Relaxed crystal structures

NaSc(CO3)2 (R-3), relaxed in r2SCAN:
{"group": "R-3", "cell": {"a": 4.874, "c": 16.087}, "sites": [["Na", "3a", 0, 0, 0], ["Sc", "3b", 0, 0, 0.5], ["C", "6c", 0, 0, 0.2421], ["O", "18f", 0.2439, -0.0353, 0.2426]]}

RbSc(CO3)2 (R-3), relaxed in r2SCAN:
{"group": "R-3", "cell": {"a": 5.099, "c": 18.075}, "sites": [["Rb", "3a", 0, 0, 0], ["Sc", "3b", 0, 0, 0.5], ["C", "6c", 0, 0, 0.2324], ["O", "18f", 0.1894, -0.0959, 0.2338]]}

Ca3Sc2Si3O12 (Ia-3d), relaxed in r2SCAN:
{"group": "Ia-3d", "cell": {"a": 12.242}, "sites": [["Ca", "24c", 0.125, 0, 0.25], ["Sc", "16a", 0, 0, 0], ["Si", "24d", 0.375, 0, 0.25], ["O", "96h", 0.0402, 0.0504, 0.6586]]}

KSc(CO3)2 (R-3), relaxed in r2SCAN:
{"group": "R-3", "cell": {"a": 5.036, "c": 17.476}, "sites": [["K", "3a", 0, 0, 0], ["Sc", "3b", 0, 0, 0.5], ["C", "6c", 0, 0, 0.2349], ["O", "18f", 0.2096, -0.0738, 0.236]]}

Cs2NaScCl6 (Fm-3m), relaxed in r2SCAN:
{"group": "Fm-3m", "cell": {"a": 10.517}, "sites": [["Cs", "8c", 0.25, 0.25, 0.25], ["Na", "4b", 0.5, 0.5, 0.5], ["Sc", "4a", 0, 0, 0], ["Cl", "24e", 0.2372, 0, 0]]}

KSc(CO3)2 (R-3c), relaxed in r2SCAN:
{"group": "R-3c", "cell": {"a": 5.032, "c": 35.073}, "sites": [["K", "6a", 0, 0, 0.25], ["Sc", "6b", 0, 0, 0], ["C", "12c", 0, 0, 0.1327], ["O", "36f", 0.2102, -0.0732, 0.1321]]}

KSc(CO3)2 (I-42d), relaxed in r2SCAN:
{"group": "I-42d", "cell": {"a": 6.168, "c": 14.499}, "sites": [["Sc", "4a", 0, 0, 0], ["K", "4b", 0, 0, 0.5], ["C", "8d", 0.1757, 0.25, 0.125], ["O", "8d", -0.0327, 0.25, 0.125], ["O", "16e", 0.2773, 0.1409, 0.0633]]}
